Relaxed structures: R32 Ni3S2(10-11) on Pnma NiGe(001)

7 cells of Ni3S2(10-11) on 6 of NiGe(001), with [2-31-1] along [1-20]; the film is strained by +0.9% and −4.4% in the plane and +2.1% along its normal. The learned potential PET-MAD placed the film on the substrate, for up to three pairs of terminations. DFT then relaxed up to 6 Å on each side of the interface, with the rest of the substrate held and the rest of the film rigid, and the same atoms of each slab alone.

The interface (48 Ge, 111 Ni and 42 S atoms), relaxed in r2SCAN+rVV10:
201
Lattice="6.8514 5.3152 0 -6.8514 10.6304 0 0 0 35.84" pbc="T T F"
Ge 0.861 1.619 6.765
Ge -2.564 6.934 6.765
Ge 0.861 6.934 6.765
Ge 4.287 6.934 6.765
Ge -2.564 12.249 6.765
Ge 0.861 12.249 6.765
Ni -0.854 5.44 7.315
Ni 2.572 5.44 7.315
Ni 5.998 5.44 7.315
Ni -4.279 10.755 7.315
Ni -0.854 10.755 7.315
Ni 2.572 10.755 7.315
Ni -0.854 2.711 7.895
Ni 2.572 2.711 7.895
Ni -4.279 8.026 7.895
Ni -0.854 8.026 7.895
Ni 2.572 8.026 7.895
Ni -0.854 13.341 7.895
Ge -2.566 4.287 8.418
Ge 0.859 4.287 8.418
Ge 4.285 4.287 8.418
Ge -5.992 9.603 8.418
Ge -2.566 9.603 8.418
Ge 0.859 9.603 8.418
Ge -0.853 6.367 9.523
Ge 2.572 6.367 9.523
Ge 5.998 6.367 9.523
Ge -4.279 11.682 9.523
Ge -0.853 11.682 9.523
Ge 2.572 11.682 9.523
Ni 0.858 2.647 10.094
Ni -2.568 7.962 10.094
Ni 0.858 7.962 10.094
Ni 4.283 7.962 10.094
Ni -2.568 13.277 10.094
Ni 0.858 13.277 10.094
Ni -2.567 5.281 10.743
Ni 0.859 5.281 10.743
Ni 4.285 5.281 10.743
Ni -5.992 10.596 10.743
Ni -2.567 10.596 10.743
Ni 0.859 10.596 10.743
Ge -0.856 3.677 11.376
Ge 2.57 3.677 11.376
Ge -4.281 8.993 11.376
Ge -0.856 8.993 11.376
Ge 2.57 8.993 11.376
Ge -0.856 14.308 11.376
Ge -2.566 6.959 12.344
Ge 0.83 1.628 12.361
Ge 4.265 6.915 12.378
Ge 0.832 6.957 12.36
Ge -2.585 12.288 12.362
Ge 0.876 12.287 12.36
Ni -0.863 5.312 12.988
Ni 2.488 5.317 13.036
Ni 5.989 5.313 13.04
Ni 2.6 10.647 12.987
Ni -4.292 10.685 12.999
Ni -0.855 10.702 12.986
Ni 2.525 2.669 13.646
Ni 2.565 7.93 13.649
Ni -4.253 8.021 13.629
Ni -0.892 8.006 13.624
Ni -0.849 13.345 13.618
Ni -0.866 2.591 13.687
Ge -2.548 4.195 14.248
Ge 4.224 4.287 14.243
Ge 0.851 9.621 14.19
Ge 0.791 4.23 14.331
Ge -5.949 9.613 14.286
Ge -2.57 9.703 14.257
Ge -0.928 6.262 15.201
Ge 2.594 11.629 15.207
Ge 5.976 6.172 15.347
Ge -4.305 11.688 15.345
Ge -0.813 11.733 15.279
Ge 2.502 6.301 15.368
Ni -2.63 7.943 15.719
Ni 0.775 7.897 15.7
Ni -2.583 13.258 15.816
Ni 4.405 7.845 15.901
Ni 1.042 13.27 15.887
Ni 0.66 2.55 15.959
Ni -2.671 5.175 16.421
Ni 0.753 5.212 16.539
Ni 0.912 10.68 16.54
Ni 4.138 5.181 16.596
Ni -5.884 10.518 16.604
Ni -2.547 10.738 16.637
Ge 2.54 8.858 16.785
Ge -0.85 9.087 16.769
Ge -0.826 14.341 16.873
Ge 2.436 3.541 17.055
Ge -3.97 8.957 17.312
Ni -1.181 6.821 17.484
Ge -0.973 3.058 17.592
S 0.95 11.915 18.384
Ni 0.893 14.06 18.433
Ni -2.43 14.004 18.495
S -0.61 5.095 18.629
Ni 1.055 2.534 18.657
Ni 4.042 7.375 18.663
Ni -0.812 10.366 18.727
Ni 2.882 11.044 18.654
S -2.564 11.795 18.693
S -6.273 11.037 18.827
S 3.392 5.344 18.852
S -1.411 8.242 19.087
S 2.439 8.927 19.091
Ni 1.338 4.884 19.572
Ni -3.53 8.029 19.566
Ni -2.377 4.233 19.767
Ni 5.401 5.523 19.75
Ni -0.632 12.612 19.751
Ni -4.385 11.534 19.862
Ni 0.514 8.621 20.035
Ni 1.604 11.945 20.746
S 1.837 2.884 20.766
Ni -0.247 3.455 20.813
Ni 3.55 4.231 20.794
S -3.086 6.056 20.806
S 4.899 7.482 20.824
Ni -6.134 10.053 20.805
S 0.926 6.65 20.926
S -3.954 9.681 20.915
Ni -2.227 11.054 20.861
S -1.175 14.293 20.93
Ni -1.254 7.241 20.973
Ni 2.726 7.959 20.967
S -0.077 10.569 20.96
Ni 2.895 11.072 22.846
S 0.49 0.539 22.881
Ni 0.955 2.681 22.866
S -0.498 4.345 22.887
S 3.4 5.137 22.897
Ni -0.014 6.466 22.919
Ni 3.938 7.242 22.896
S 2.464 8.935 22.933
Ni -4.912 9.515 22.897
Ni -1.017 10.299 22.913
S -2.481 11.954 22.908
S 1.442 12.724 22.894
Ni -2.038 14.082 22.909
S -1.478 8.167 22.953
Ni -2.435 4.074 23.932
Ni 1.48 4.833 23.932
Ni 5.395 5.593 23.932
Ni -3.414 7.871 23.932
Ni 0.501 8.63 23.932
Ni -4.393 11.667 23.932
Ni -0.478 12.427 23.932
S 1.898 2.889 24.956
Ni -0.271 3.447 24.97
Ni 3.645 4.206 24.97
S -2.996 5.926 24.956
S 0.919 6.686 24.956
Ni -1.249 7.243 24.97
S 4.834 7.445 24.956
Ni 2.666 8.003 24.97
S -3.975 9.723 24.956
Ni -6.143 10.28 24.97
S -0.06 10.482 24.956
Ni -2.228 11.04 24.97
Ni 1.687 11.799 24.97
S -1.039 14.279 24.956
S 0.482 0.564 26.996
Ni 0.998 2.676 26.954
S -0.496 4.361 26.996
S 3.419 5.12 26.996
Ni 0.019 6.473 26.954
Ni 3.934 7.232 26.954
S -1.475 8.157 26.996
S 2.44 8.916 26.996
Ni -4.875 9.51 26.954
Ni -0.96 10.27 26.954
Ni 2.955 11.029 26.954
S -2.454 11.954 26.996
S 1.461 12.713 26.996
Ni -1.939 14.066 26.954
Ni -2.46 4.073 28.056
Ni 1.455 4.833 28.056
Ni 5.37 5.592 28.056
Ni -3.439 7.87 28.056
Ni 0.476 8.629 28.056
Ni -4.418 11.666 28.056
Ni -0.503 12.426 28.056
Ni -0.312 3.318 28.931
Ni 3.603 4.078 28.931
Ni -1.291 7.115 28.931
Ni 2.625 7.874 28.931
Ni -6.184 10.152 28.931
Ni -2.269 10.911 28.931
Ni 1.646 11.671 28.931
S 1.814 2.898 29.099
S -3.08 5.935 29.099
S 0.835 6.694 29.099
S 4.75 7.454 29.099
S -4.059 9.731 29.099
S -0.144 10.491 29.099
S -1.122 14.287 29.099

The strained slab of R32 Ni3S2(10-11) alone (63 Ni and 42 S atoms), relaxed in r2SCAN+rVV10:
105
Lattice="6.8514 5.3152 0 -6.8514 10.6304 0 0 0 24" pbc="T T F"
S 0.53 0.459 6.813
S -0.448 4.256 6.813
S 3.467 5.015 6.813
S -1.427 8.053 6.813
S 2.488 8.812 6.813
S -2.406 11.849 6.813
S 1.509 12.608 6.813
Ni 0.869 2.564 7
Ni -0.109 6.36 7
Ni 3.806 7.12 7
Ni -5.003 9.398 7
Ni -1.088 10.157 7
Ni 2.827 10.916 7
Ni -2.067 13.954 7
Ni -2.408 4.016 7.876
Ni 1.508 4.776 7.876
Ni 5.423 5.535 7.876
Ni -3.386 7.813 7.876
Ni 0.529 8.572 7.876
Ni -4.365 11.61 7.876
Ni -0.45 12.369 7.876
S 1.92 2.85 8.934
S -2.974 5.887 8.934
S 0.941 6.646 8.934
S 4.856 7.406 8.934
S -3.953 9.684 8.934
S -0.037 10.443 8.934
S -1.016 14.239 8.934
Ni -0.275 3.447 8.971
Ni 3.64 4.207 8.971
Ni -1.254 7.244 8.971
Ni 2.661 8.003 8.971
Ni -6.148 10.281 8.971
Ni -2.233 11.04 8.971
Ni 1.683 11.8 8.971
Ni 0.969 2.658 10.95
Ni -0.01 6.454 10.95
Ni 3.905 7.214 10.95
Ni -4.904 9.492 10.95
Ni -0.989 10.251 10.95
Ni 2.926 11.01 10.95
Ni -1.968 14.047 10.95
S 0.489 0.535 10.982
S -0.49 4.332 10.982
S 3.426 5.091 10.982
S -1.468 8.129 10.982
S 2.447 8.888 10.982
S -2.447 11.925 10.982
S 1.468 12.684 10.982
Ni -2.421 4.042 11.997
Ni 1.494 4.802 11.997
Ni 5.41 5.561 11.997
Ni -3.4 7.839 11.997
Ni 0.516 8.598 11.997
Ni -4.378 11.635 11.997
Ni -0.463 12.395 11.997
S 1.912 2.857 13.02
Ni -0.256 3.415 13.035
Ni 3.659 4.174 13.035
S -2.982 5.895 13.02
S 0.933 6.654 13.02
Ni -1.235 7.212 13.035
S 4.848 7.413 13.02
Ni 2.68 7.971 13.035
S -3.961 9.691 13.02
Ni -6.129 10.249 13.035
S -0.046 10.451 13.02
Ni -2.214 11.008 13.035
Ni 1.701 11.767 13.035
S -1.024 14.247 13.02
Ni 1.012 2.645 15.019
Ni 0.033 6.441 15.019
Ni 3.948 7.201 15.019
Ni -4.861 9.479 15.019
Ni -0.946 10.238 15.019
Ni 2.969 10.997 15.019
Ni -1.924 14.034 15.019
S 0.497 0.532 15.06
S -0.482 4.329 15.06
S 3.433 5.088 15.06
S -1.461 8.125 15.06
S 2.454 8.884 15.06
S -2.44 11.922 15.06
S 1.476 12.681 15.06
Ni -2.446 4.042 16.121
Ni 1.469 4.801 16.121
Ni 5.384 5.56 16.121
Ni -3.425 7.838 16.121
Ni 0.49 8.597 16.121
Ni -4.404 11.635 16.121
Ni -0.489 12.394 16.121
Ni -0.297 3.287 16.996
Ni 3.618 4.046 16.996
Ni -1.276 7.083 16.996
Ni 2.639 7.842 16.996
Ni -6.17 10.12 16.996
Ni -2.255 10.88 16.996
Ni 1.66 11.639 16.996
S 1.828 2.866 17.164
S -3.066 5.903 17.164
S 0.849 6.662 17.164
S 4.765 7.422 17.164
S -4.044 9.7 17.164
S -0.129 10.459 17.164
S -1.108 14.255 17.164
